Relaxed structures from a DFT study of a free-standing 1.72 nm thick (111) film of ZrN (Fm-3m); 13 atomic layers, both faces Zr-terminated

They can include metastable forms, forms that only their symmetry keeps from distorting, and reference structures, such as a clean host or a free molecule. Many lattices were held, and may come from another functional.

A film (6 N and 7 Zr atoms), relaxed in PBEsol:
13
Lattice="3.2402 0 0 1.6201 2.8061 0 0 0 30.9" pbc="T T F"
Zr 0 0 7.665
N 1.62 0.935 8.903
Zr 3.24 1.871 10.184
N 0 0 11.521
Zr 1.62 0.935 12.851
N 3.24 1.871 14.134
Zr 0 0 15.45
N 1.62 0.935 16.766
Zr 3.24 1.871 18.049
N 0 0 19.379
Zr 1.62 0.935 20.716
N 3.24 1.871 21.997
Zr 0 0 23.235

A film (6 N and 7 Zr atoms), relaxed in r2SCAN:
13
Lattice="3.2402 0 0 1.6201 2.8061 0 0 0 30.9" pbc="T T F"
Zr 0 0 7.548
N 1.62 0.935 8.843
Zr 3.24 1.871 10.11
N 0 0 11.47
Zr 1.62 0.935 12.82
N 3.24 1.871 14.115
Zr 0 0 15.45
N 1.62 0.935 16.785
Zr 3.24 1.871 18.08
N 0 0 19.43
Zr 1.62 0.935 20.79
N 3.24 1.871 22.057
Zr 0 0 23.352

A film (6 N and 7 Zr atoms, net moment 1.5 μB), relaxed in r2SCAN:
13
Lattice="3.2402 0 0 1.6201 2.8061 0 0 0 30.9" pbc="T T F"
Zr 0 0 7.532
N 1.62 0.935 8.825
Zr 3.24 1.871 10.104
N 0 0 11.454
Zr 1.62 0.935 12.81
N 3.24 1.871 14.119
Zr 0 0 15.45
N 1.62 0.935 16.781
Zr 3.24 1.871 18.09
N 0 0 19.446
Zr 1.62 0.935 20.796
N 3.24 1.871 22.075
Zr 0 0 23.368

A bulk crystal (Zr), relaxed in r2SCAN with the lattice free:
{"group": "P6_3/mmc", "cell": {"a": 3.244, "c": 5.154}, "sites": [["Zr", "2d", "1/3", "2/3", 0.75]]}

A bulk crystal (Zr), relaxed in PBEsol with the lattice free:
{"group": "P6_3/mmc", "cell": {"a": 3.186, "c": 5.115}, "sites": [["Zr", "2d", "1/3", "2/3", 0.75]]}

A bulk crystal (Zr), relaxed in RPBE with the lattice free:
{"group": "P6_3/mmc", "cell": {"a": 3.261, "c": 5.204}, "sites": [["Zr", "2d", "1/3", "2/3", 0.75]]}
